Relaxed structures from a DFT study of these cases:
- a Si dangling bond (backed by one Ge, one O and one Si) with added F near the interface of HfO2/SiO2 on Si0.75Ge0.25(001) strained to Si
- a Si dangling bond (backed by one Ge, one O and one Si) near the interface of HfO2/SiO2 on Si0.75Ge0.25(001) strained to Si

They can include metastable forms and reference structures, such as a clean host or a free molecule. Learned potentials proposed many of the starting structures, and made any amorphous part.

A periodic cell (FGe22H4Hf33O130Si100, charge -1), relaxed in r2SCAN:
290
Lattice="10.8885 0 0 0 10.8885 0 1.0626 -0.3853 38.1647" pbc="T T T"
O 2.837 2.773 0.047
O 8.31 8.142 0.096
Si 4.039 3.874 0.222
Si 9.471 9.282 0.202
Si 1.589 1.758 0.328
Si 1.995 7.067 0.295
Si 4.064 9.396 0.267
Si 7.198 6.996 0.399
Si 7.497 1.812 0.488
Si 9.138 3.579 0.478
Ge 2.821 0.059 1.53
Si 0.245 8.153 1.493
Si 8.507 0.062 1.636
Si 5.671 2.788 1.597
Si 3.057 5.513 1.637
Ge 5.585 8.202 1.625
Ge 8.296 5.401 1.718
Ge 0.062 2.768 1.762
Si 4.289 1.385 2.918
Si 9.804 6.8 2.941
Ge 1.558 4.211 3.004
Si 1.516 9.533 2.974
Ge 7.024 9.619 2.974
Si 6.906 4.108 3.124
Si 4.329 6.82 3.098
Si 9.759 1.307 3.176
Ge 8.41 8.157 4.342
Si 5.612 0.066 4.355
Ge 2.941 2.734 4.356
Si 8.335 2.73 4.43
Si 0.184 5.516 4.417
Si 2.908 8.21 4.376
Si 0.252 -0.03 4.473
Si 5.641 5.49 4.498
Si 1.518 6.875 5.743
Si 1.581 1.383 5.804
Si 6.963 1.382 5.76
Si 4.229 4.125 5.787
Si 9.727 4.112 5.786
Si 7.032 6.869 5.822
Si 9.731 9.534 5.77
Si 4.272 9.603 5.754
Ge 8.358 0.023 7.137
Ge 2.804 5.486 7.149
Si 5.662 8.306 7.146
Si 2.947 0.057 7.175
Ge 5.61 2.732 7.158
Si 11.085 2.736 7.163
Si 8.404 5.48 7.182
Ge 11.057 8.177 7.179
F 5.509 5.643 7.323
Si 4.456 6.687 8.407
Si 9.764 1.347 8.531
Si 4.294 1.375 8.59
Si 1.509 4.104 8.564
Ge 7.037 4.085 8.599
Si 9.725 6.803 8.602
Ge 1.613 9.53 8.565
Si 7.014 9.578 8.575
Si 11.067 -0.024 9.91
Si 2.95 2.803 9.905
Ge 3.052 8.075 9.886
Si 8.352 8.185 9.946
Si 5.682 0.036 9.957
Ge 8.397 2.656 9.974
Si 5.656 5.441 10.027
Si 11.089 5.457 9.973
Si 1.56 1.394 11.138
Si 9.708 4.107 11.303
Si 1.586 6.824 11.318
Si 6.996 6.833 11.326
Si 4.352 9.534 11.271
Si 7.007 1.334 11.419
Si 4.307 4.1 11.399
Si 9.7 9.537 11.357
Ge 2.966 0.096 12.51
Ge 11.07 2.659 12.56
Si 2.968 5.533 12.718
Ge 8.348 5.474 12.717
Si 11.104 8.172 12.685
Si 8.34 -0.035 12.815
Si 5.663 2.717 12.788
Ge 5.677 8.201 12.76
Ge 1.571 4.064 13.911
Si 1.648 9.592 13.885
Si 4.293 1.311 14.093
Si 9.774 1.316 14.077
Si 9.761 6.844 14.101
Si 6.988 4.098 14.175
Si 4.239 6.904 14.195
Ge 7.036 9.516 14.37
Si 2.648 2.486 15.244
Si 0.55 0.172 15.311
Si 8.716 2.967 15.332
Si 10.926 5.201 15.256
Si 3.259 8.757 15.364
Si 5.054 10.403 15.425
Si 5.843 5.753 15.456
Si 8.252 7.822 15.635
O 1.574 1.367 15.777
O 9.819 4.096 15.838
O 7.066 6.737 15.922
H 0.805 5.802 16.37
O 3.082 3.284 16.599
O 8.173 2.193 16.675
O 11.184 10.239 16.724
H 5.277 -0.052 16.837
O 2.47 8.634 16.843
O 5.116 5.395 16.881
O 8.895 8.067 17.143
Si 1.271 9.351 17.685
Si 2.601 3.367 18.133
O 6.475 3.542 18.091
Si 7.861 2.708 18.169
O 10.032 5.898 18.186
O 1.073 3.956 18.255
Si 5.311 4.647 18.284
Si 9.785 7.489 18.369
O 11.216 8.242 18.404
O 9.228 3.452 18.683
O 2.692 1.893 18.772
O 3.826 4.213 18.815
Si 10.506 4.474 18.815
O 1.955 10.249 18.854
O 7.46 1.484 19.128
O 5.939 5.58 19.459
Si 2.062 0.742 19.689
O 9.001 7.727 19.807
O 0.56 1.268 20.057
O 6.665 10.061 20.15
Si 7.53 0.538 20.416
O 10.732 4.72 20.393
O 9.122 0.241 20.623
O 2.916 0.554 21.048
Si 6.378 5.18 20.965
Si 10.388 1.022 21.222
O 7.823 4.526 21.249
Si 9.191 7.979 21.396
Hf 5.994 8.785 21.469
O 5.278 4.146 21.6
O 6.373 6.649 21.681
O 7.064 1.206 21.806
O 3.243 5.746 21.827
O 10.354 8.946 21.768
Hf 9.713 4.453 21.987
O 10.025 2.404 22.071
O 4.142 8.219 22.052
O 7.847 8.556 22.224
O 2.842 3.13 22.33
O 9.321 6.569 22.254
O 1.542 7.686 22.317
Si 3.88 4.352 22.351
O 11.049 0.272 22.503
Si 3.005 7.173 22.534
O 5.391 10.261 22.737
Hf 3.137 1.021 22.949
O 11.284 4.803 23.311
Hf 0.687 9.225 23.293
Hf 7.574 6.621 23.495
O 2.581 9.941 23.458
Hf 6.571 0.838 23.692
O 4.895 1.945 23.742
O 1.584 1.803 23.902
O 3.832 4.587 24.011
O 6.461 4.992 23.981
Hf 10.428 1.529 24.121
O 8.851 4.852 24.12
O 8.401 1.968 24.169
O 3.338 7.193 24.21
O 5.872 7.6 24.208
Hf 1.838 3.817 24.335
Hf 4.435 9.179 24.285
O 11.454 7.817 24.826
Hf 10.421 6.022 24.894
O 8.721 7.442 24.95
O 10.625 10.588 24.896
Hf 5.031 5.909 25.145
O 6.213 10.135 25.051
O 3.71 0.326 25.22
Hf 7.495 3.593 25.172
O 10.991 3.062 25.421
O 1.371 5.469 25.629
O 6.572 1.658 25.705
Hf 4.533 2.185 25.879
O 2.71 2.999 26.061
O 5.58 3.998 26.092
Hf 2.149 7.305 26.171
O 3.708 8.761 26.19
O 6.692 6.259 26.483
O 3.752 6.01 26.667
O 8.592 9.758 26.683
O 9.782 5.984 26.769
Hf 6.808 -0.255 26.916
Hf 8.289 7.574 26.943
O 1.446 0.762 27.005
O 1.273 9.108 27.028
Hf 10.512 10.406 26.951
O 7.989 3.746 27.064
Hf 3.011 10.461 27.064
O 9.914 1.438 27.191
Hf 0.931 2.701 27.319
O 4.684 0.877 27.51
O 6.48 8.806 27.712
Hf 6.502 4.903 28.051
O 1.942 6.895 28.23
O 9.965 7.937 28.176
O 7.258 1.122 28.349
O 10.382 3.902 28.356
Hf 8.869 2.483 28.536
O 2.231 3.78 28.476
O 4.896 3.659 28.613
Hf 3.373 5.458 28.653
O 8.014 6.162 28.705
Hf 9.947 5.842 28.91
O 5.217 6.377 29.005
O 2.762 9.713 29.026
O 10.61 10.323 29.032
Hf 0.825 8.499 29.138
Hf 5.589 1.87 29.363
O 0.915 1.855 29.498
Hf 5.752 8.318 29.545
O 7.291 3.459 29.558
O 5.403 10.479 29.819
O 3.717 1.498 30.045
O 11.062 6.923 30.266
O 9.272 1.872 30.427
Hf 2.345 2.958 30.358
O 2.895 5.099 30.535
O 7.371 8.195 30.516
Hf 10.89 0.479 30.743
Hf 3.599 10.355 30.679
O 9.527 4.661 30.882
O 4.388 8.461 31.039
O 0.904 9.349 31.043
O 5.836 2.5 31.389
Hf 7.918 3.236 31.553
O 1.935 0.846 31.75
O 1.037 3.676 31.803
Si 10.56 4.494 32.105
Si 7.698 8.391 32.087
O 3.485 3.366 32.224
O 7.055 4.923 32.211
O 9.158 7.827 32.346
Hf 11.152 7.859 32.305
O 9.866 0.084 32.427
O 2.378 7.2 32.409
O 7.451 9.939 32.457
Hf 2.498 5.172 32.618
Si 4.818 2.59 32.667
O 7.787 1.689 32.767
O 11.219 5.802 32.773
O 3.195 9.825 32.849
O 6.483 7.58 32.898
O 4.25 1.1 33.02
Si 8.391 0.234 33.074
Si 2.734 0.465 33.143
O 4.707 5.932 33.085
Hf 4.037 7.939 33.119
O 9.728 3.579 33.196
Si 6.358 5.926 33.235
O 5.429 3.31 33.994
O 11.177 8.723 34.081
O 1.907 0.771 34.455
O 2.425 5.182 34.572
O 7.171 5.827 34.641
O 8.24 0.054 34.693
Si 9.956 3.426 34.867
O 3.395 7.592 34.963
O 11.488 2.876 35.18
O 8.761 2.496 35.388
O 9.618 4.908 35.395
O 9.24 7.464 35.369
O 3.468 2.537 35.45
Si 5.095 2.792 35.529
Si 10.736 8.136 35.517
O 6.171 1.554 35.65
Si 1.937 1.957 35.578
Si 8.471 6.056 35.608
Si 2.417 6.432 35.601
Si 7.784 1.228 35.71
O 11.796 6.963 35.851
O 5.43 3.792 36.767
O 10.805 9.209 36.758
O 1.842 1.272 37.035
O 2.821 5.86 37.063
O 7.855 5.987 37.101
O 8.116 0.765 37.205
H 5.77 9.585 37.218
H 10.692 3.611 37.314
O 4.028 7.897 37.944

A periodic cell (FGe22H4Hf33O130Si100, charge -1), relaxed in r2SCAN:
290
Lattice="10.8885 0 0 0 10.8885 0 1.0626 -0.3853 38.1647" pbc="T T T"
O 2.846 2.771 0.045
O 8.314 8.138 0.087
Si 4.049 3.871 0.219
Si 9.474 9.277 0.195
Si 1.6 1.756 0.326
Si 2 7.068 0.298
Si 4.071 9.396 0.277
Si 7.208 6.989 0.396
Si 7.504 1.81 0.491
Si 9.146 3.577 0.484
Ge 2.83 0.065 1.54
Si 0.242 8.148 1.492
Si 8.514 0.053 1.628
Si 5.677 2.786 1.601
Si 3.073 5.513 1.633
Ge 5.594 8.191 1.623
Ge 8.309 5.402 1.725
Ge 0.074 2.763 1.761
Si 4.297 1.389 2.935
Ge 1.566 4.218 2.997
Si 9.813 6.8 2.96
Si 1.514 9.53 2.963
Ge 7.023 9.621 2.97
Si 6.918 4.105 3.124
Si 4.342 6.814 3.101
Si 9.77 1.293 3.163
Si 2.913 8.21 4.349
Ge 8.404 8.164 4.346
Si 5.609 0.051 4.367
Ge 2.94 2.747 4.365
Si 8.35 2.72 4.404
Si 0.205 5.51 4.43
Si 0.257 -0.04 4.472
Si 5.661 5.488 4.509
Si 6.977 1.387 5.735
Si 1.58 6.86 5.738
Si 1.59 1.375 5.807
Si 4.27 4.121 5.791
Si 9.735 4.09 5.765
Si 7.048 6.842 5.825
Si 9.741 9.525 5.783
Si 4.274 9.556 5.753
Ge 8.363 0.045 7.125
Ge 5.622 2.725 7.149
Si 2.968 0.051 7.164
Si 0.212 2.741 7.157
Ge 2.908 5.496 7.166
Si 8.442 5.473 7.169
Ge 0.216 8.16 7.16
Si 5.652 8.235 7.161
Si 9.751 1.379 8.534
Si 1.554 4.103 8.548
Ge 7.005 4.12 8.549
Si 4.284 1.387 8.585
Si 4.313 6.833 8.551
Si 9.807 6.792 8.59
Ge 1.573 9.586 8.551
Si 6.994 9.629 8.552
F 7.148 6.974 8.683
Si 8.244 8.076 9.83
Si 11.006 -0.023 9.929
Si 5.681 0.07 9.946
Si 2.935 2.785 9.908
Ge 8.356 2.697 9.954
Si 11.13 5.445 9.961
Si 5.625 5.466 9.976
Ge 2.955 8.178 9.96
Si 1.534 1.381 11.126
Si 9.697 4.124 11.286
Si 9.621 9.475 11.3
Si 4.377 9.565 11.29
Si 7.004 1.352 11.42
Si 4.295 4.102 11.365
Si 1.565 6.814 11.351
Si 6.966 6.818 11.373
Ge 2.946 0.101 12.51
Ge 11.048 2.657 12.542
Si 2.973 5.528 12.719
Ge 8.336 5.465 12.736
Si 11.068 8.193 12.673
Si 8.344 -0.044 12.79
Si 5.651 2.732 12.777
Ge 5.666 8.201 12.79
Ge 1.549 4.067 13.893
Si 1.633 9.587 13.881
Si 4.277 1.322 14.082
Si 9.761 1.313 14.065
Si 9.75 6.851 14.102
Si 6.978 4.088 14.187
Si 4.222 6.907 14.21
Ge 7.029 9.541 14.373
Si 2.63 2.494 15.232
Si 0.539 0.175 15.303
Si 8.71 2.958 15.333
Si 10.912 5.203 15.251
Si 3.245 8.763 15.366
Si 5.038 10.416 15.422
Si 5.838 5.757 15.455
Si 8.241 7.835 15.633
O 1.562 1.371 15.769
O 9.809 4.094 15.834
O 7.057 6.748 15.916
H 0.8 5.792 16.365
O 3.066 3.294 16.586
O 8.183 2.18 16.682
O 11.172 10.247 16.72
H 5.25 -0.028 16.832
O 2.457 8.642 16.845
O 5.114 5.4 16.883
O 8.882 8.072 17.144
Si 1.257 9.359 17.683
Si 2.596 3.37 18.124
O 6.477 3.542 18.081
Si 7.862 2.708 18.169
O 10.027 5.902 18.185
O 1.07 3.961 18.255
Si 5.311 4.644 18.28
Si 9.775 7.494 18.368
O 11.203 8.251 18.404
O 9.225 3.456 18.686
O 2.687 1.895 18.76
O 3.826 4.207 18.808
Si 10.503 4.479 18.814
O 1.942 10.255 18.854
O 7.456 1.49 19.134
O 5.938 5.573 19.46
Si 2.058 0.749 19.684
O 8.994 7.727 19.809
O 0.559 1.28 20.058
O 6.666 10.062 20.151
Si 7.531 0.538 20.417
O 10.73 4.724 20.392
O 9.124 0.243 20.621
O 2.916 0.56 21.041
Si 6.378 5.177 20.965
Si 10.388 1.025 21.221
O 7.822 4.525 21.252
Si 9.188 7.978 21.396
Hf 5.994 8.784 21.467
O 5.277 4.143 21.601
O 6.372 6.646 21.68
O 7.067 1.204 21.809
O 3.243 5.745 21.827
O 10.35 8.946 21.77
Hf 9.713 4.453 21.985
O 10.024 2.405 22.074
O 4.142 8.218 22.054
O 7.844 8.554 22.226
O 2.84 3.13 22.329
O 9.32 6.569 22.255
O 1.541 7.686 22.314
Si 3.88 4.352 22.351
O 11.051 0.273 22.501
Si 3.005 7.172 22.533
O 5.391 10.259 22.736
Hf 3.136 1.02 22.944
O 11.284 4.802 23.311
Hf 0.687 9.224 23.291
Hf 7.572 6.618 23.495
O 2.581 9.942 23.455
Hf 6.57 0.835 23.692
O 4.894 1.942 23.741
O 1.585 1.801 23.902
O 3.832 4.585 24.01
O 6.46 4.989 23.982
Hf 10.428 1.528 24.12
O 8.851 4.85 24.12
O 8.401 1.965 24.171
O 3.336 7.191 24.209
O 5.871 7.597 24.21
Hf 1.838 3.815 24.334
Hf 4.434 9.177 24.283
O 11.454 7.816 24.824
Hf 10.421 6.021 24.892
O 8.72 7.44 24.95
O 10.626 10.587 24.894
Hf 5.031 5.906 25.145
O 6.214 10.132 25.051
O 3.711 0.322 25.221
Hf 7.495 3.591 25.172
O 10.991 3.06 25.42
O 1.37 5.467 25.629
O 6.571 1.656 25.705
Hf 4.533 2.182 25.877
O 2.71 2.998 26.061
O 5.58 3.995 26.093
Hf 2.149 7.303 26.17
O 3.708 8.758 26.189
O 6.692 6.256 26.484
O 3.751 6.007 26.668
O 8.593 9.756 26.683
O 9.782 5.982 26.768
Hf 6.809 -0.258 26.915
Hf 8.289 7.571 26.942
Hf 10.513 10.404 26.949
O 1.447 0.759 27.005
O 1.274 9.105 27.027
O 7.989 3.743 27.064
Hf 3.013 10.459 27.062
O 9.916 1.436 27.19
Hf 0.933 2.699 27.317
O 4.685 0.875 27.511
O 6.482 8.803 27.712
Hf 6.503 4.9 28.051
O 1.941 6.892 28.23
O 9.965 7.933 28.177
O 7.26 1.119 28.348
O 10.383 3.899 28.356
Hf 8.87 2.48 28.535
O 2.233 3.778 28.476
O 4.897 3.657 28.615
Hf 3.373 5.457 28.653
O 8.015 6.159 28.706
Hf 9.948 5.839 28.909
O 5.218 6.374 29.005
O 2.763 9.709 29.025
O 10.611 10.32 29.031
Hf 0.826 8.497 29.136
Hf 5.591 1.866 29.362
O 0.917 1.853 29.499
Hf 5.755 8.315 29.545
O 7.293 3.455 29.558
O 5.405 10.474 29.818
O 3.72 1.494 30.046
O 11.063 6.92 30.265
O 9.273 1.868 30.427
Hf 2.348 2.955 30.356
O 2.897 5.097 30.536
O 7.374 8.192 30.517
Hf 10.893 0.475 30.742
Hf 3.601 10.351 30.678
O 9.53 4.655 30.883
O 4.392 8.457 31.039
O 0.907 9.346 31.042
O 5.84 2.494 31.388
Hf 7.921 3.231 31.552
O 1.938 0.841 31.751
O 1.042 3.671 31.804
Si 10.565 4.489 32.105
Si 7.702 8.387 32.088
O 3.49 3.363 32.223
O 7.06 4.918 32.211
O 9.162 7.823 32.346
Hf 11.156 7.853 32.302
O 9.87 0.081 32.428
O 2.382 7.196 32.41
O 7.455 9.935 32.46
Hf 2.502 5.168 32.619
Si 4.823 2.586 32.667
O 7.791 1.686 32.77
O 11.224 5.797 32.773
O 3.199 9.822 32.849
O 6.487 7.576 32.899
O 4.254 1.096 33.021
Si 8.396 0.23 33.075
Si 2.738 0.461 33.142
O 4.712 5.928 33.086
Hf 4.042 7.935 33.117
O 9.734 3.573 33.196
Si 6.362 5.922 33.235
O 5.434 3.306 33.992
O 11.182 8.717 34.078
O 1.912 0.767 34.455
O 2.431 5.179 34.574
O 7.176 5.823 34.642
O 8.247 0.05 34.695
Si 9.963 3.421 34.866
O 3.402 7.591 34.963
O 11.494 2.872 35.183
O 8.767 2.493 35.39
O 9.626 4.904 35.394
O 9.245 7.458 35.37
O 3.474 2.534 35.451
Si 5.102 2.788 35.527
Si 10.742 8.131 35.514
O 6.177 1.55 35.649
Si 1.943 1.953 35.578
Si 8.477 6.05 35.607
Si 2.424 6.43 35.601
Si 7.789 1.225 35.71
O 11.802 6.959 35.853
O 5.44 3.789 36.764
O 10.811 9.206 36.753
O 1.851 1.267 37.035
O 2.831 5.862 37.064
O 7.864 5.974 37.101
O 8.119 0.767 37.207
H 5.779 9.583 37.228
H 10.695 3.612 37.319
O 4.021 7.91 37.953

A periodic cell (FGe22H4Hf33O130Si100, charge +1), relaxed in r2SCAN:
290
Lattice="10.8885 0 0 0 10.8885 0 1.0626 -0.3853 38.1647" pbc="T T T"
O 2.82 2.809 0.09
O 8.282 8.17 0.132
Si 4.033 3.9 0.2
Si 9.454 9.298 0.176
Si 1.575 1.784 0.31
Si 1.978 7.087 0.272
Si 4.047 9.427 0.257
Si 7.173 7.012 0.372
Si 7.489 1.828 0.466
Si 9.129 3.599 0.465
Ge 2.808 0.096 1.519
Si 0.219 8.166 1.474
Si 8.505 0.082 1.62
Si 5.664 2.812 1.581
Si 3.056 5.542 1.619
Ge 5.564 8.217 1.608
Ge 8.264 5.414 1.696
Ge 10.935 2.78 1.753
Si 4.276 1.423 2.904
Si 9.76 6.818 2.911
Si 1.496 9.558 2.937
Ge 6.999 9.648 2.945
Ge 1.541 4.245 2.971
Si 6.902 4.115 3.117
Si 4.317 6.841 3.089
Si 9.749 1.322 3.165
Si 5.601 0.102 4.33
Ge 2.919 2.775 4.339
Si 2.886 8.238 4.332
Ge 8.38 8.188 4.324
Si 8.33 2.74 4.421
Si 0.137 5.528 4.37
Si 0.245 -0.017 4.454
Si 5.636 5.504 4.487
Si 6.953 1.404 5.749
Si 1.469 6.902 5.659
Si 4.259 9.623 5.703
Si 1.578 1.403 5.782
Si 4.249 4.149 5.769
Si 9.722 4.122 5.771
Si 7.027 6.845 5.804
Si 9.714 9.552 5.752
Ge 2.776 5.509 7.036
Ge 8.341 0.029 7.13
Si 2.957 0.082 7.146
Ge 11.036 8.178 7.148
Si 5.665 8.296 7.079
Ge 5.585 2.747 7.154
Si 0.212 2.758 7.156
Si 8.409 5.502 7.172
Si 3.997 7.139 8.221
Si 9.762 1.361 8.521
Ge 7.092 4.045 8.537
Ge 1.526 9.624 8.508
Si 4.297 1.373 8.591
Si 1.556 4.122 8.556
Si 9.737 6.807 8.599
Si 7.012 9.548 8.569
F 4.81 5.962 9.24
Si 5.702 0.035 9.94
Si 11.037 0.015 9.935
Si 2.976 2.794 9.915
Si 8.375 8.178 9.944
Ge 8.421 2.646 9.993
Si 11.101 5.445 9.954
Ge 2.897 8.259 9.965
Si 5.962 5.138 10.278
Si 1.585 1.387 11.156
Si 9.741 4.097 11.315
Si 1.589 6.779 11.326
Si 4.401 9.557 11.293
Si 7.027 1.304 11.43
Si 7.081 6.831 11.383
Si 9.718 9.519 11.372
Si 4.349 3.973 11.499
Ge 2.994 0.09 12.54
Ge 11.087 2.636 12.577
Si 3.018 5.51 12.716
Si 11.132 8.151 12.701
Si 8.36 -0.062 12.827
Ge 8.41 5.44 12.778
Ge 5.684 8.167 12.775
Si 5.711 2.628 12.882
Ge 1.603 4.048 13.903
Si 1.673 9.574 13.895
Si 9.788 1.292 14.087
Si 9.811 6.829 14.144
Si 4.311 1.258 14.168
Si 7.022 4.068 14.22
Si 4.253 6.878 14.214
Ge 7.052 9.488 14.379
Si 0.56 0.146 15.322
Si 2.66 2.476 15.271
Si 10.982 5.18 15.289
Si 8.756 2.936 15.371
Si 3.262 8.723 15.391
Si 5.856 5.728 15.481
Si 5.074 10.344 15.473
Si 8.279 7.806 15.659
O 1.568 1.359 15.756
O 9.876 4.062 15.825
O 7.092 6.715 15.89
H 0.878 5.769 16.391
O 3.063 3.298 16.602
O 8.217 2.154 16.695
O 11.197 10.205 16.713
O 2.464 8.597 16.843
H 5.327 -0.129 16.881
O 5.109 5.408 16.888
O 8.905 8.062 17.148
Si 1.277 9.33 17.709
O 6.494 3.55 18.002
Si 7.866 2.703 18.186
Si 2.6 3.36 18.157
O 10.04 5.886 18.154
O 1.077 3.957 18.263
Si 5.327 4.635 18.291
Si 9.788 7.47 18.393
O 11.219 8.225 18.406
O 9.233 3.452 18.674
O 2.692 1.874 18.751
O 3.844 4.193 18.81
Si 10.509 4.476 18.837
O 1.975 10.245 18.838
O 7.417 1.505 19.142
O 5.969 5.554 19.452
Si 2.071 0.733 19.701
O 8.995 7.706 19.806
O 0.566 1.252 20.047
O 6.659 10.058 20.141
Si 7.523 0.532 20.421
O 10.728 4.745 20.399
O 9.123 0.253 20.575
O 2.93 0.545 21.044
Si 6.389 5.177 20.977
Si 10.383 1.02 21.212
O 7.83 4.514 21.24
Si 9.191 7.978 21.401
Hf 5.99 8.794 21.484
O 5.279 4.147 21.593
O 6.384 6.653 21.668
O 10.366 8.944 21.731
O 7.077 1.192 21.815
O 3.244 5.741 21.819
O 10.026 2.407 22.049
Hf 9.71 4.451 22.007
O 4.138 8.215 22.025
O 7.854 8.566 22.222
O 2.85 3.123 22.32
Si 3.882 4.35 22.35
O 9.318 6.571 22.253
O 1.541 7.682 22.305
O 11.027 0.266 22.495
Si 3.005 7.171 22.523
O 5.376 10.272 22.739
Hf 3.146 1.02 22.959
O 11.287 4.804 23.307
Hf 0.685 9.219 23.281
O 2.574 9.939 23.449
Hf 7.574 6.632 23.502
Hf 6.572 0.837 23.704
O 4.9 1.952 23.745
O 1.581 1.801 23.889
O 3.831 4.587 24.007
O 6.462 5.001 23.974
Hf 10.426 1.525 24.118
O 8.853 4.852 24.11
O 8.401 1.974 24.163
O 3.339 7.196 24.199
O 5.869 7.61 24.192
Hf 1.838 3.815 24.333
Hf 4.426 9.183 24.289
O 11.454 7.815 24.815
Hf 10.422 6.021 24.895
O 8.724 7.445 24.949
O 10.625 10.588 24.89
Hf 5.028 5.914 25.138
O 6.207 10.136 25.053
O 3.704 0.33 25.207
Hf 7.493 3.596 25.169
O 10.99 3.062 25.413
O 1.371 5.468 25.627
O 6.574 1.66 25.708
Hf 4.533 2.193 25.88
O 2.707 2.999 26.057
O 5.578 4.003 26.084
Hf 2.145 7.306 26.166
O 3.703 8.763 26.187
O 6.688 6.263 26.475
O 3.75 6.014 26.663
O 8.588 9.759 26.68
O 9.779 5.983 26.767
Hf 6.805 -0.257 26.919
Hf 8.285 7.578 26.943
Hf 10.507 10.409 26.944
O 1.44 0.766 27.003
O 1.267 9.109 27.021
O 7.984 3.748 27.061
Hf 3.004 10.466 27.056
O 9.909 1.443 27.184
Hf 0.924 2.705 27.312
O 4.676 0.879 27.506
O 6.481 8.801 27.712
Hf 6.496 4.907 28.044
O 1.93 6.892 28.225
O 9.961 7.935 28.175
O 7.252 1.12 28.351
O 10.376 3.902 28.358
Hf 8.862 2.484 28.529
O 2.226 3.779 28.475
O 4.889 3.656 28.602
Hf 3.365 5.459 28.645
O 8.009 6.162 28.702
Hf 9.941 5.844 28.904
O 5.21 6.376 29.003
O 2.754 9.71 29.016
O 10.604 10.324 29.028
Hf 0.821 8.502 29.128
Hf 5.581 1.87 29.354
O 0.906 1.856 29.502
Hf 5.749 8.316 29.54
O 7.282 3.459 29.554
O 5.39 10.47 29.809
O 3.713 1.497 30.052
O 11.052 6.93 30.27
O 9.259 1.872 30.428
Hf 2.338 2.958 30.353
O 2.887 5.104 30.534
O 7.368 8.2 30.517
Hf 10.881 0.481 30.736
Hf 3.587 10.352 30.667
O 9.518 4.659 30.888
O 4.382 8.458 31.04
O 0.908 9.355 31.038
O 5.835 2.492 31.389
Hf 7.91 3.235 31.54
O 1.93 0.851 31.755
O 1.035 3.681 31.806
Si 10.557 4.499 32.104
Si 7.691 8.401 32.086
O 3.482 3.372 32.224
O 7.05 4.922 32.21
Hf 11.143 7.86 32.282
O 9.862 0.084 32.431
O 2.371 7.206 32.412
O 9.15 7.839 32.361
O 7.439 9.948 32.462
Hf 2.493 5.178 32.603
Si 4.814 2.593 32.659
O 7.789 1.704 32.789
O 11.212 5.807 32.776
O 6.475 7.585 32.897
O 3.196 9.833 32.854
O 4.245 1.115 33.049
Si 8.388 0.24 33.069
Si 2.732 0.471 33.14
O 4.699 5.935 33.086
Hf 4.035 7.946 33.101
O 9.732 3.585 33.207
Si 6.349 5.932 33.221
O 5.424 3.32 33.991
O 11.187 8.718 34.077
O 1.906 0.781 34.459
O 2.411 5.184 34.573
O 7.165 5.832 34.636
O 8.239 0.057 34.697
Si 9.953 3.435 34.861
O 3.397 7.601 34.968
O 11.482 2.89 35.206
O 8.769 2.504 35.417
O 9.612 4.911 35.418
O 9.241 7.469 35.388
O 3.466 2.548 35.483
Si 5.093 2.802 35.512
Si 10.741 8.136 35.501
Si 1.933 1.97 35.566
Si 8.465 6.061 35.587
Si 2.417 6.442 35.581
Si 7.782 1.237 35.696
O 6.17 1.571 35.668
O 11.802 6.979 35.889
O 5.424 3.805 36.764
O 10.787 9.22 36.751
O 1.832 1.288 37.038
O 2.83 5.87 37.059
O 7.836 6.003 37.091
O 8.1 0.769 37.207
H 5.766 9.611 37.218
H 10.712 3.657 37.324
O 3.988 7.947 37.964
